Relaxed structures: I-42d AgGaS2(101) on Pm-3m BaSnO3(110)

2 cells of AgGaS2(101) on 3 of BaSnO3(110), with [010] along [1-10]; the film is strained by +4.8% and +1.7% in the plane and −3.4% along its normal. The learned potential PET-MAD placed the film on the substrate, for up to three pairs of terminations. DFT then relaxed up to 6 Å on each side of the interface, with the rest of the substrate held and the rest of the film rigid, and the same atoms of each slab alone.

The interface (20 Ag, 21 Ba, 20 Ga, 63 O, 40 S and 21 Sn atoms), relaxed in r2SCAN+rVV10:
185
Lattice="0 5.8312 0 -12.3698 0 0 0 0 57.6" pbc="T T F"
O -10.307 4.471 6.835
O -6.184 4.471 6.835
O -2.061 4.471 6.835
Ba -8.245 5.684 7.843
Ba -4.122 5.684 7.843
Ba 0.001 5.684 7.843
O -8.245 2.621 7.987
O -4.122 2.621 7.987
O 0.001 2.621 7.987
Sn -10.307 2.974 8.084
Sn -6.183 2.974 8.084
Sn -2.06 2.974 8.084
O -10.308 1.304 9.282
O -6.185 1.304 9.282
O -2.061 1.304 9.282
O -10.312 4.23 9.655
O -6.188 4.23 9.655
O -2.065 4.23 9.655
O -8.247 0.017 10.914
O -4.124 0.017 10.914
O -0.001 0.017 10.914
Sn -10.309 5.826 10.918
Sn -6.185 5.826 10.918
Sn -2.062 5.826 10.918
Ba -8.249 2.889 10.965
Ba -4.126 2.889 10.965
Ba -0.003 2.889 10.965
O -10.308 1.458 12.387
O -6.185 1.458 12.387
O -2.062 1.458 12.387
O -10.308 4.373 12.387
O -6.185 4.373 12.387
O -2.062 4.373 12.387
Ba -8.246 0 13.845
Ba -4.123 0 13.845
Ba 0 0 13.845
Sn -10.308 2.916 13.845
O -8.246 2.916 13.845
Sn -6.185 2.916 13.845
O -4.123 2.916 13.845
Sn -2.062 2.916 13.845
O 0 2.916 13.845
O -10.308 1.458 15.303
O -6.185 1.458 15.303
O -2.062 1.458 15.303
O -10.308 4.373 15.303
O -6.185 4.373 15.303
O -2.062 4.373 15.303
Sn -10.308 0 16.76
O -8.246 0 16.76
Sn -6.185 0 16.76
O -4.123 0 16.76
Sn -2.062 0 16.76
O 0 0 16.76
Ba -8.246 2.916 16.76
Ba -4.123 2.916 16.76
Ba 0 2.916 16.76
O -10.308 1.458 18.218
O -6.185 1.458 18.218
O -2.062 1.458 18.218
O -10.308 4.373 18.218
O -6.185 4.373 18.218
O -2.062 4.373 18.218
Ba -8.246 0 19.676
Ba -4.123 0 19.676
Ba 0 0 19.676
Sn -10.308 2.916 19.676
O -8.246 2.916 19.676
Sn -6.185 2.916 19.676
O -4.123 2.916 19.676
Sn -2.062 2.916 19.676
O 0 2.916 19.676
O -10.308 1.458 21.134
O -6.185 1.458 21.134
O -2.062 1.458 21.134
O -10.308 4.373 21.134
O -6.185 4.373 21.134
O -2.062 4.373 21.134
O -12.354 0.02 22.609
Sn -10.298 0.004 22.618
O -4.13 0.033 22.576
Sn -2.051 0.009 22.589
Ba -12.355 2.909 22.592
Ba -8.275 2.898 22.599
Ba -4.103 2.899 22.551
O -8.246 5.831 22.574
Sn -6.194 5.809 22.583
O -2.066 4.252 23.825
O -10.273 4.33 24.013
O -6.197 4.279 23.955
O -6.249 1.31 24.167
O -10.268 1.396 24.182
O -2.029 1.371 24.193
O -4.111 2.731 25.366
O -0.006 2.82 25.401
Sn -6.164 2.871 25.416
Ba -4.061 5.714 25.444
O -8.24 2.764 25.536
Sn -2.055 3.042 25.465
Sn -10.328 2.977 25.55
Ba -0.016 5.801 25.555
Ba -8.245 5.777 25.651
O -2.06 4.662 26.559
O -6.135 4.267 26.76
O -10.333 4.609 26.801
S -5.378 0.91 27.943
S -10.411 1.926 27.95
S -1.9 2.299 28.372
Ga -6.207 4.654 28.534
Ga -10.06 4.234 28.657
Ga -12.34 1.342 28.947
S -8.224 5.527 28.969
Ga -3.913 1.681 29.418
S -11.933 5.198 29.798
S -5.39 3.304 30.14
Ag -1.808 4.073 30.324
Ag -7.494 1.818 30.471
S -3.298 0.192 31.026
S -9.602 3.056 31.035
Ag -11.295 1.272 31.538
Ag -5.134 4.713 32.293
S -1.063 2.753 32.415
S -7.349 5.822 32.418
Ga -2.816 1.356 32.912
Ga -9.001 4.272 32.912
S -4.731 2.523 33.494
S -10.916 5.438 33.494
Ga -6.644 1.356 34.08
Ga -0.459 4.271 34.08
S -8.405 2.781 34.551
S -2.22 5.696 34.551
Ag -10.463 1.432 35.245
Ag -4.278 4.348 35.245
S -6.192 0.078 35.918
S -0.007 2.993 35.918
Ag -1.92 1.433 36.583
Ag -8.105 4.348 36.583
S -3.978 2.784 37.282
S -10.163 5.7 37.282
Ga -5.737 1.356 37.756
Ga -11.922 4.272 37.756
S -7.653 2.523 38.338
S -1.468 5.438 38.338
Ga -9.565 1.356 38.924
Ga -3.381 4.271 38.924
S -11.326 2.781 39.395
S -5.141 5.696 39.395
Ag -1.014 1.432 40.09
Ag -7.199 4.348 40.09
S -9.113 0.078 40.762
S -2.928 2.993 40.762
Ag -4.842 1.433 41.427
Ag -11.027 4.348 41.427
S -6.9 2.784 42.126
S -0.715 5.7 42.126
Ga -8.659 1.356 42.6
Ga -2.474 4.272 42.6
S -10.574 2.523 43.181
S -4.389 5.438 43.181
Ga -0.117 1.356 43.767
Ga -6.302 4.271 43.767
S -1.877 2.781 44.239
S -8.062 5.696 44.239
Ag -3.936 1.432 44.933
Ag -10.121 4.348 44.933
S -12.034 0.078 45.606
S -5.849 2.993 45.606
Ag -7.707 1.386 46.297
Ag -1.523 4.302 46.297
S -9.73 2.78 46.956
S -3.545 5.696 46.956
Ga -11.466 1.337 47.426
Ga -5.281 4.253 47.426
S -0.999 2.496 48.045
S -7.184 5.412 48.045
Ga -2.868 1.245 48.702
Ga -9.053 4.161 48.702
S -4.74 2.646 49.022
S -10.925 5.562 49.022
Ag -7.097 1.656 49.426
Ag -0.912 4.571 49.426
Ag -9.865 1.452 50.234
Ag -3.68 4.368 50.234
S -2.311 0.383 50.689
S -8.495 3.299 50.689

The strained slab of I-42d AgGaS2(101) alone (20 Ag, 20 Ga and 40 S atoms), relaxed in r2SCAN+rVV10:
80
Lattice="0 5.8312 0 -12.3698 0 0 0 0 38.4" pbc="T T F"
S -10.692 2.733 7.685
S -4.507 5.648 7.686
S -1.989 2.502 8.468
S -8.174 5.419 8.468
Ga -12.301 1.658 8.719
Ga -6.116 4.576 8.719
Ga -3.792 1.298 9.222
Ga -9.976 4.213 9.222
S -5.641 2.674 9.805
S -11.826 5.589 9.805
Ag -7.739 1.275 10.331
Ag -1.555 4.19 10.332
S -3.293 0.065 11.107
S -9.478 2.981 11.106
Ag -11.366 1.396 11.772
Ag -5.182 4.311 11.772
S -1.039 2.766 12.447
S -7.224 5.682 12.447
Ga -2.754 1.315 12.938
Ga -8.939 4.23 12.938
S -4.67 2.481 13.52
S -10.855 5.397 13.52
Ga -6.582 1.314 14.106
Ga -0.398 4.23 14.106
S -8.343 2.739 14.577
S -2.158 5.655 14.577
Ag -10.401 1.39 15.271
Ag -4.216 4.306 15.271
S -6.13 0.036 15.944
S -12.315 2.952 15.944
Ag -1.859 1.391 16.609
Ag -8.044 4.306 16.609
S -3.917 2.743 17.308
S -10.102 5.659 17.308
Ga -5.676 1.315 17.782
Ga -11.861 4.23 17.782
S -7.591 2.481 18.363
S -1.406 5.397 18.363
Ga -9.504 1.314 18.95
Ga -3.319 4.23 18.95
S -11.264 2.739 19.421
S -5.079 5.655 19.421
Ag -0.953 1.39 20.115
Ag -7.138 4.306 20.115
S -9.051 0.036 20.788
S -2.866 2.952 20.788
Ag -4.78 1.391 21.453
Ag -10.965 4.306 21.453
S -6.838 2.743 22.152
S -0.653 5.659 22.152
Ga -8.597 1.315 22.626
Ga -2.412 4.23 22.626
S -10.512 2.481 23.207
S -4.327 5.397 23.207
Ga -0.055 1.314 23.793
Ga -6.24 4.23 23.793
S -1.816 2.739 24.265
S -8.001 5.655 24.265
Ag -3.874 1.39 24.959
Ag -10.059 4.306 24.959
S -11.973 0.036 25.631
S -5.788 2.952 25.631
Ag -7.646 1.345 26.323
Ag -1.461 4.26 26.323
S -9.669 2.738 26.982
S -3.484 5.654 26.982
Ga -11.404 1.295 27.452
Ga -5.219 4.211 27.452
S -0.937 2.455 28.07
S -7.122 5.37 28.07
Ga -2.806 1.204 28.728
Ga -8.991 4.119 28.728
S -4.678 2.605 29.047
S -10.863 5.52 29.047
Ag -7.035 1.614 29.452
Ag -0.85 4.53 29.452
Ag -9.803 1.411 30.26
Ag -3.618 4.326 30.26
S -2.249 0.342 30.715
S -8.434 3.257 30.715

The interface (20 Ag, 21 Ba, 20 Ga, 63 O, 40 S and 21 Sn atoms), relaxed in r2SCAN+rVV10:
185
Lattice="0 5.8312 0 -12.3698 0 0 0 0 57.6" pbc="T T F"
O -10.307 4.471 6.532
O -6.184 4.471 6.532
O -2.061 4.471 6.532
Ba -8.245 5.684 7.541
Ba -4.122 5.684 7.541
Ba 0.001 5.684 7.541
O -8.245 2.621 7.684
O -4.122 2.621 7.684
O 0.001 2.621 7.684
Sn -10.307 2.974 7.781
Sn -6.183 2.974 7.781
Sn -2.06 2.974 7.781
O -10.308 1.304 8.98
O -6.185 1.304 8.98
O -2.061 1.304 8.98
O -10.312 4.23 9.352
O -6.188 4.23 9.352
O -2.065 4.23 9.352
O -8.247 0.017 10.611
O -4.124 0.017 10.611
O -0.001 0.017 10.611
Sn -10.309 5.826 10.615
Sn -6.185 5.826 10.615
Sn -2.062 5.826 10.615
Ba -8.249 2.889 10.662
Ba -4.126 2.889 10.662
Ba -0.003 2.889 10.662
O -10.308 1.458 12.084
O -6.185 1.458 12.084
O -2.062 1.458 12.084
O -10.308 4.373 12.084
O -6.185 4.373 12.084
O -2.062 4.373 12.084
Ba -8.246 0 13.542
Ba -4.123 0 13.542
Ba 0 0 13.542
Sn -10.308 2.916 13.542
O -8.246 2.916 13.542
Sn -6.185 2.916 13.542
O -4.123 2.916 13.542
Sn -2.062 2.916 13.542
O 0 2.916 13.542
O -10.308 1.458 15
O -6.185 1.458 15
O -2.062 1.458 15
O -10.308 4.373 15
O -6.185 4.373 15
O -2.062 4.373 15
Sn -10.308 0 16.458
O -8.246 0 16.458
Sn -6.185 0 16.458
O -4.123 0 16.458
Sn -2.062 0 16.458
O 0 0 16.458
Ba -8.246 2.916 16.458
Ba -4.123 2.916 16.458
Ba 0 2.916 16.458
O -10.308 1.458 17.916
O -6.185 1.458 17.916
O -2.062 1.458 17.916
O -10.308 4.373 17.916
O -6.185 4.373 17.916
O -2.062 4.373 17.916
Ba -8.246 0 19.373
Ba -4.123 0 19.373
Ba 0 0 19.373
Sn -10.308 2.916 19.373
O -8.246 2.916 19.373
Sn -6.185 2.916 19.373
O -4.123 2.916 19.373
Sn -2.062 2.916 19.373
O 0 2.916 19.373
O -10.308 1.458 20.831
O -6.185 1.458 20.831
O -2.062 1.458 20.831
O -10.308 4.373 20.831
O -6.185 4.373 20.831
O -2.062 4.373 20.831
Ba -4.123 2.895 22.249
Sn -10.314 0.005 22.315
O -8.245 0.011 22.305
Sn -6.18 0.005 22.299
O -4.119 0.028 22.264
O -0.006 0.027 22.284
Ba -12.348 2.894 22.267
Ba -8.265 2.915 22.257
Sn -2.064 5.815 22.287
O -10.355 4.265 23.588
O -6.127 4.268 23.562
O -2.059 4.275 23.634
O -10.289 1.335 23.927
O -6.195 1.296 23.948
O -2.071 1.284 23.888
O -8.247 2.84 25.016
O -4.144 2.702 25.14
Sn -2.06 2.881 25.091
Sn -6.189 2.991 25.088
O -12.334 2.653 25.164
Sn -10.304 3.01 25.171
Ba -8.279 5.819 25.346
Ba -4.101 5.663 25.438
Ba -0.055 5.723 25.407
O -6.203 4.422 26.423
O -10.372 4.595 26.363
O -1.995 4.202 26.517
Ag -1.999 2.433 27.884
S -9.091 2.271 27.961
S -2.955 0.306 28.314
Ag -7.566 4.134 28.265
Ag -10.534 4.381 28.696
Ag -4.775 1.528 29.452
S -6.869 0.198 29.661
S -0.512 3.43 29.688
Ga -8.701 1.59 30.05
Ga -2.289 4.899 30.089
S -10.598 0.408 30.579
S -4.229 3.625 30.602
Ga -0.003 1.776 31.234
Ga -6.197 4.588 31.305
S -7.946 3.097 31.68
S -1.739 0.402 31.842
Ag -3.829 1.788 32.344
Ag -9.909 4.58 32.389
S -5.593 0.058 33.089
S -11.777 2.974 33.089
Ag -7.506 1.619 33.754
Ag -1.321 4.535 33.754
S -9.564 0.267 34.453
S -3.379 3.183 34.453
Ga -11.323 1.695 34.927
Ga -5.138 4.611 34.927
S -0.869 0.529 35.509
S -7.053 3.445 35.509
Ga -2.781 1.696 36.095
Ga -8.966 4.611 36.095
S -4.542 0.271 36.566
S -10.727 3.186 36.566
Ag -6.6 1.62 37.261
Ag -0.415 4.535 37.261
S -8.514 0.058 37.933
S -2.329 2.974 37.933
Ag -10.428 1.619 38.598
Ag -4.243 4.535 38.598
S -0.116 0.267 39.297
S -6.301 3.183 39.297
Ga -1.875 1.695 39.771
Ga -8.059 4.611 39.771
S -3.79 0.529 40.353
S -9.975 3.445 40.353
Ga -5.703 1.696 40.939
Ga -11.888 4.611 40.939
S -7.463 0.271 41.41
S -1.278 3.186 41.41
Ag -9.522 1.62 42.105
Ag -3.337 4.535 42.105
S -11.435 0.058 42.777
S -5.25 2.974 42.777
Ag -0.979 1.619 43.442
Ag -7.164 4.535 43.442
S -3.037 0.267 44.141
S -9.222 3.183 44.141
Ga -4.796 1.695 44.615
Ga -10.981 4.611 44.615
S -6.711 0.529 45.197
S -0.526 3.445 45.197
Ga -8.624 1.696 45.783
Ga -2.439 4.611 45.783
S -10.384 0.271 46.254
S -4.2 3.186 46.254
Ag -0.052 1.634 46.975
Ag -6.237 4.55 46.975
S -1.923 0.031 47.617
S -8.108 2.946 47.617
Ag -3.67 1.746 48.347
Ag -9.854 4.662 48.347
S -5.759 0.356 48.934
S -11.944 3.272 48.934
Ga -7.622 1.717 49.509
Ga -1.437 4.632 49.509
Ga -11.484 1.354 49.999
Ga -5.299 4.27 49.999
S -9.426 0.5 50.237
S -3.241 3.416 50.237
S -0.729 0.293 51.039
S -6.913 3.209 51.039

The strained slab of I-42d AgGaS2(101) alone (20 Ag, 20 Ga and 40 S atoms), relaxed in r2SCAN+rVV10:
80
Lattice="0 5.8312 0 -12.3698 0 0 0 0 38.4" pbc="T T F"
S -9.183 2.672 7.695
S -2.998 5.588 7.695
Ag -1.641 1.629 8.094
Ag -7.826 4.544 8.094
Ag -4.397 1.413 8.946
Ag -10.582 4.328 8.946
S -6.745 0.395 9.344
S -0.56 3.31 9.345
Ga -8.6 1.81 9.669
Ga -2.416 4.726 9.669
S -10.477 0.562 10.32
S -4.292 3.478 10.32
Ga -0.008 1.719 10.943
Ga -6.193 4.635 10.943
S -1.734 0.268 11.415
S -7.919 3.183 11.415
Ag -3.76 1.678 12.057
Ag -9.945 4.593 12.057
S -5.619 0.057 12.768
S -11.803 2.973 12.768
Ag -7.532 1.618 13.433
Ag -1.347 4.534 13.433
S -9.59 0.266 14.132
S -3.405 3.182 14.132
Ga -11.349 1.694 14.606
Ga -5.164 4.61 14.606
S -0.895 0.528 15.187
S -7.08 3.444 15.187
Ga -2.808 1.695 15.773
Ga -8.992 4.61 15.773
S -4.568 0.27 16.245
S -10.753 3.185 16.245
Ag -6.626 1.619 16.939
Ag -0.442 4.534 16.939
S -8.54 0.057 17.611
S -2.355 2.973 17.611
Ag -10.454 1.618 18.277
Ag -4.269 4.534 18.277
S -0.142 0.266 18.976
S -6.327 3.182 18.976
Ga -1.901 1.694 19.45
Ga -8.085 4.61 19.45
S -3.816 0.528 20.031
S -10.001 3.444 20.031
Ga -5.729 1.695 20.617
Ga -11.914 4.61 20.617
S -7.489 0.27 21.089
S -1.304 3.185 21.089
Ag -9.548 1.619 21.783
Ag -3.363 4.534 21.783
S -11.461 0.057 22.455
S -5.276 2.973 22.455
Ag -1.005 1.618 23.121
Ag -7.19 4.534 23.121
S -3.063 0.266 23.82
S -9.248 3.182 23.82
Ga -4.822 1.694 24.294
Ga -11.007 4.61 24.294
S -6.737 0.528 24.875
S -0.552 3.444 24.875
Ga -8.65 1.695 25.461
Ga -2.465 4.61 25.461
S -10.411 0.27 25.933
S -4.226 3.185 25.933
Ag -0.078 1.633 26.654
Ag -6.263 4.549 26.654
S -1.949 0.03 27.296
S -8.134 2.946 27.296
Ag -3.696 1.745 28.026
Ag -9.88 4.66 28.026
S -5.785 0.355 28.613
S -11.97 3.271 28.613
Ga -7.648 1.716 29.187
Ga -1.463 4.631 29.187
Ga -11.51 1.353 29.677
Ga -5.325 4.269 29.677
S -9.452 0.499 29.916
S -3.268 3.415 29.916
S -0.755 0.292 30.717
S -6.94 3.208 30.717
